Relaxed structures from a DFT study of these cases:
- tricarbonyl(2,3-dimethylbutadiene)ruthenium adsorbed on amorphous WO3 with 4.1 OH per nm² (a model of tungsten's native oxide)
- the reaction O-H* + Ru(dmbd)(CO)3 → O-Ru(CO)3(dmbd·H)* (Ru(dmbd)(CO)3 = tricarbonyl(2,3-dimethylbutadiene)ruthenium) on amorphous WO3 with 4.1 OH per nm² (a model of tungsten's native oxide)
- the reaction Ru(dmbd)(CO)3 → Ru(dmbd)(CO)2* + CO (Ru(dmbd)(CO)3 = tricarbonyl(2,3-dimethylbutadiene)ruthenium) on amorphous WO3 with 4.1 OH per nm² (a model of tungsten's native oxide)
- the reaction Ru(dmbd)(CO)3 → C9H9O3Ru* + H* (by C-H scission; Ru(dmbd)(CO)3 = tricarbonyl(2,3-dimethylbutadiene)ruthenium) on amorphous WO3 with 4.1 OH per nm² (a model of tungsten's native oxide)

They can include metastable forms and reference structures, such as a clean host or a free molecule. Learned potentials proposed many of the starting structures, and made any amorphous part.

A slab (C8H16O77RuW24), relaxed in r2SCAN+rVV10 with the first 41 atoms held:
126
Lattice="13 0 0 -6.5 11.2583 0 0 0 32.5" pbc="T T F"
O 9.265 6.312 6
O 4.03 7.802 6.834
O 5.082 1.396 6.901
O 6.802 7.093 6.996
W 8.525 6.497 7.505
O 9.619 2.319 7.848
W 5.19 7.299 7.954
O -4.59 11.031 8.09
O 8.461 4.839 8.161
O -3.351 7.589 8.39
W 5.209 1.922 8.495
O -0.436 8.037 8.542
O 4.078 3.421 8.591
O 6.772 2.964 8.651
O 0 2.267 8.779
O 4.562 5.848 8.786
O 1.914 5.646 9.039
W 8.707 3.062 9.056
O 5.324 8.605 9.173
O 6.236 0.538 9.312
O -2.498 9.728 9.434
O 3.776 1.086 9.534
O 7.17 6.813 9.628
W -1.751 8.041 9.59
W 3.144 4.679 9.686
W -3.952 10.958 9.659
O -5.116 9.355 10.006
O -2.032 6.262 10.066
O 8.383 1.628 10.191
O 9.856 3.882 10.182
O 2.038 3.284 10.321
W 0.402 2.379 10.408
O 1.269 0.734 10.642
W 6.707 8.163 10.662
O -0.513 4.042 10.75
W 7.045 0.512 11.014
O 11.819 1.503 11.228
O 2.555 7.682 11.188
O 1.342 10.29 11.179
O 3.686 5.254 11.292
O -0.996 8.367 11.286
O 5.69 9.841 11.315
W -1.933 4.932 11.45
O 5.276 7.308 11.644
O 5.376 0.178 11.743
O -3.501 10.403 11.776
O 9.243 5.727 12.028
O 7.757 7.887 12.197
W 5.122 11.234 12.23
O -1.004 6.107 12.434
W 3.575 7.045 12.374
O 7.251 1.662 12.511
O 3.252 1.7 12.619
O 3.477 10.937 12.742
O 0.646 2.825 12.848
O 10.634 3.733 12.774
W 3.882 0.156 12.943
W -0.729 8.156 13.178
O 2.361 5.968 13.424
W 8.742 6.802 13.361
O -2.705 7.68 13.412
O 0.986 8.685 13.44
O 3.551 8.422 13.61
O -1.394 9.691 13.661
O 6.137 11.209 13.667
O 7.256 5.869 14.027
O 4.656 5.838 14.063
O 5.303 0.921 14.236
W 6.793 1.902 14.322
O 8.628 2.891 14.336
O 6.076 3.489 14.318
O 7.958 0.043 14.454
W 0.727 3.252 14.528
W 2.379 9.781 14.479
O -3.729 10.925 14.509
O 9.701 5.45 14.643
O 10.958 1.762 14.655
O 2.617 3.495 14.71
W 10.16 3.697 14.698
O -0.89 4.077 14.774
O -0.593 7.117 14.811
O 8.225 8.197 14.848
H -1.378 6.559 14.939
W 3.101 5.294 15.058
H 0.517 5.8 15.396
O 3.984 10.458 15.354
O 0.455 1.776 15.478
W 6.094 5.47 15.455
O 1.131 5.045 15.555
W -4.654 9.81 15.604
W 11.772 0.489 15.654
O 1.836 9.145 15.991
O 2.915 6.773 16.098
O 6.718 10.472 16.107
O 7.061 1.9 16.217
O 4.466 4.651 16.153
O 6.08 6.966 16.251
O 10.171 3.484 16.545
H 7.251 3.533 16.594
O 7.19 4.524 16.596
H 7.687 1.368 16.725
H 2.438 7.087 16.913
H -0.967 7.707 16.991
O -3.742 9.632 17.026
H 10.544 2.746 17.067
O 11.393 1.069 17.22
H 0.896 6.391 17.741
C -1.144 8.043 18.012
H -1.661 8.997 17.971
C 3.885 8.9 18.209
Ru 2.002 9.172 18.174
C 2.144 11.02 18.22
O 8.687 0.919 18.281
C 1.177 7.122 18.496
H -1.822 7.323 18.484
O 4.999 8.786 18.454
C 0.14 8.091 18.774
H 1.72 6.674 19.323
H -1.163 10.503 19.251
C 0.434 9.106 19.716
C -0.523 10.202 20.078
C 1.768 9.061 20.279
H 0.02 11.079 20.433
H 2.161 8.122 20.653
H -1.17 9.867 20.894
H 2.063 9.915 20.88

A slab (H6O75W24), relaxed in r2SCAN+rVV10 with the first 41 atoms held:
105
Lattice="13 0 0 -6.5 11.2583 0 0 0 32.5" pbc="T T F"
O 9.265 6.312 6
O 4.03 7.802 6.834
O 5.083 1.396 6.901
O 6.802 7.093 6.996
W 8.525 6.497 7.505
O 9.619 2.319 7.848
W 5.19 7.299 7.954
O -4.59 11.031 8.09
O 8.461 4.839 8.161
O -3.351 7.589 8.39
W 5.209 1.922 8.495
O -0.436 8.037 8.541
O 4.078 3.421 8.591
O 6.772 2.964 8.651
O 0 2.267 8.779
O 4.562 5.848 8.786
O 1.914 5.646 9.039
W 8.707 3.062 9.056
O 5.324 8.605 9.173
O 6.236 0.538 9.312
O -2.498 9.727 9.434
O 3.776 1.086 9.534
O 7.17 6.813 9.628
W -1.751 8.041 9.59
W 3.143 4.679 9.686
W -3.952 10.958 9.659
O -5.116 9.355 10.006
O -2.032 6.262 10.066
O 8.383 1.628 10.191
O 9.856 3.882 10.182
O 2.038 3.284 10.321
W 0.402 2.379 10.408
O 1.269 0.734 10.642
W 6.707 8.163 10.662
O -0.513 4.042 10.75
W 7.045 0.512 11.014
O 11.819 1.503 11.228
O 2.555 7.682 11.188
O 1.342 10.29 11.179
O 3.686 5.254 11.291
O -0.996 8.367 11.286
O 5.694 9.828 11.322
W -1.933 4.934 11.448
O 5.275 7.29 11.638
O 5.363 0.174 11.731
O -3.512 10.393 11.774
O 9.242 5.734 12.028
O 7.746 7.878 12.198
W 5.132 11.234 12.226
O -1.008 6.11 12.44
W 3.581 7.035 12.361
O 7.244 1.64 12.517
O 3.249 1.686 12.639
O 3.484 10.953 12.721
O 10.632 3.74 12.774
W 3.885 0.138 12.939
O 0.637 2.838 12.868
W -0.707 8.148 13.176
W 8.742 6.801 13.365
O -2.721 7.681 13.437
O 1.009 8.636 13.358
O 2.378 5.992 13.469
O 3.591 8.431 13.58
O -1.372 9.684 13.646
O 6.129 11.215 13.676
O 7.235 5.837 14.019
O 4.658 5.841 14.099
O 5.296 0.895 14.255
O 8.623 2.879 14.307
W 6.801 1.841 14.37
O 6.095 3.445 14.432
O 1.415 11.208 14.386
W 0.708 3.259 14.549
W 2.412 9.756 14.455
O -3.727 10.891 14.507
O 9.667 5.447 14.649
O 10.944 1.768 14.666
O 2.594 3.501 14.743
W 10.138 3.692 14.693
O -0.914 4.076 14.791
O -0.58 7.153 14.835
O 8.164 8.186 14.834
H -1.395 6.673 15.044
W 3.085 5.306 15.104
O 3.966 10.461 15.343
W 6.095 5.412 15.429
H 0.483 5.818 15.396
O 0.427 1.78 15.502
O 1.105 5.064 15.535
W -4.675 9.794 15.6
W 11.76 0.502 15.669
O 1.816 8.973 15.863
O 6.705 10.481 16.121
O 7.217 1.666 16.19
O 4.456 4.659 16.183
O 2.898 6.74 16.213
H 2.317 7.555 16.22
O 6.161 6.855 16.317
O 10.131 3.495 16.549
H 7.33 2.538 16.62
O 7.259 4.407 16.569
O -3.758 9.567 17.007
H 10.504 2.743 17.051
O 11.339 1.066 17.228
H 7.678 4.85 17.315

A slab (C9H16O78RuW24), relaxed in r2SCAN+rVV10 with the first 41 atoms held:
128
Lattice="13 0 0 -6.5 11.2583 0 0 0 32.5" pbc="T T F"
O 9.265 6.312 6
O 4.03 7.802 6.834
O 5.082 1.396 6.901
O 6.802 7.093 6.996
W 8.525 6.497 7.505
O 9.619 2.319 7.848
W 5.19 7.299 7.954
O -4.59 11.031 8.09
O 8.461 4.839 8.161
O -3.351 7.589 8.39
W 5.209 1.922 8.495
O -0.436 8.037 8.542
O 4.078 3.421 8.591
O 6.772 2.964 8.651
O 0 2.267 8.779
O 4.562 5.848 8.786
O 1.914 5.646 9.039
W 8.707 3.062 9.056
O 5.324 8.605 9.173
O 6.236 0.538 9.312
O -2.498 9.728 9.434
O 3.776 1.086 9.534
O 7.17 6.813 9.628
W -1.751 8.041 9.59
W 3.144 4.679 9.686
W -3.952 10.958 9.659
O -5.116 9.355 10.006
O -2.032 6.262 10.066
O 8.383 1.628 10.191
O 9.856 3.882 10.182
O 2.038 3.284 10.321
W 0.402 2.379 10.408
O 1.269 0.734 10.642
W 6.707 8.163 10.662
O -0.513 4.042 10.75
W 7.045 0.512 11.014
O 11.819 1.503 11.228
O 2.555 7.682 11.188
O 1.342 10.29 11.179
O 3.686 5.254 11.292
O -0.996 8.367 11.286
O 5.678 9.832 11.284
W -1.927 4.942 11.452
O 5.277 7.291 11.635
O 5.38 0.195 11.756
O -3.502 10.419 11.803
O 9.247 5.724 12.024
O 7.742 7.878 12.204
W 5.13 11.226 12.204
W 3.581 7.034 12.362
O 7.256 1.677 12.514
O -0.992 6.107 12.455
O 3.255 1.715 12.649
O 3.48 10.948 12.697
O 0.671 2.845 12.797
O 10.628 3.729 12.763
W 3.877 0.169 12.976
W -0.694 8.156 13.183
O 1.036 8.702 13.308
W 8.74 6.792 13.364
O -2.723 7.684 13.413
O 2.376 6.012 13.477
O 3.6 8.438 13.572
O -1.357 9.689 13.625
O 6.151 11.171 13.64
O 7.237 5.858 14.049
O 4.658 5.843 14.121
O 5.333 0.906 14.245
W 6.824 1.887 14.329
O 7.968 0.012 14.424
O 8.646 2.86 14.354
O 6.083 3.463 14.411
W 2.402 9.761 14.415
W 0.747 3.253 14.485
O 10.974 1.735 14.621
O 9.662 5.419 14.63
O -3.658 10.953 14.594
O 2.624 3.516 14.698
W 10.179 3.697 14.684
O -0.886 4.049 14.739
O -0.547 7.263 14.874
O 8.181 8.14 14.89
W 3.092 5.316 15.117
O 3.996 10.432 15.306
O 0.474 1.763 15.396
H 0.448 5.753 15.447
O 1.107 5.03 15.542
W 6.103 5.463 15.485
H -1.228 7.579 15.5
W 11.823 0.448 15.56
W -4.061 9.534 15.701
O 1.803 9.008 15.842
O -2.496 8.907 15.993
O 6.852 10.451 16.032
O 7.137 1.776 16.235
O 4.443 4.684 16.212
O 2.867 6.755 16.221
H 2.283 7.561 16.199
O 6.119 6.933 16.331
O 10.22 3.463 16.538
H 7.722 1.09 16.573
H 7.31 3.52 16.626
O 7.198 4.496 16.63
H 10.688 2.76 17.023
H 6.885 10.394 17.01
O 11.507 0.968 17.168
H 4.079 0.134 17.449
C -4.346 9.523 17.803
H -4.743 8.506 17.931
H -1.34 10.14 18.033
O 1.371 2.198 18.164
C -2.173 10.787 18.324
C 1.277 1.146 18.601
C -3.338 9.944 18.75
H 4.67 0.201 19.108
O 4.756 9.829 19.166
C 5.838 10.186 19.236
Ru -5.311 10.676 19.444
H 7.986 7.955 19.722
C -3.533 9.531 20.102
C -4.718 8.767 20.376
C 0.968 0.254 21.139
H -2.189 10.924 21.088
H -1.757 9.221 21.231
C -2.597 9.922 21.207
H -4.947 8.593 21.421
O 0.855 0.728 22.175
H -3.099 9.864 22.173
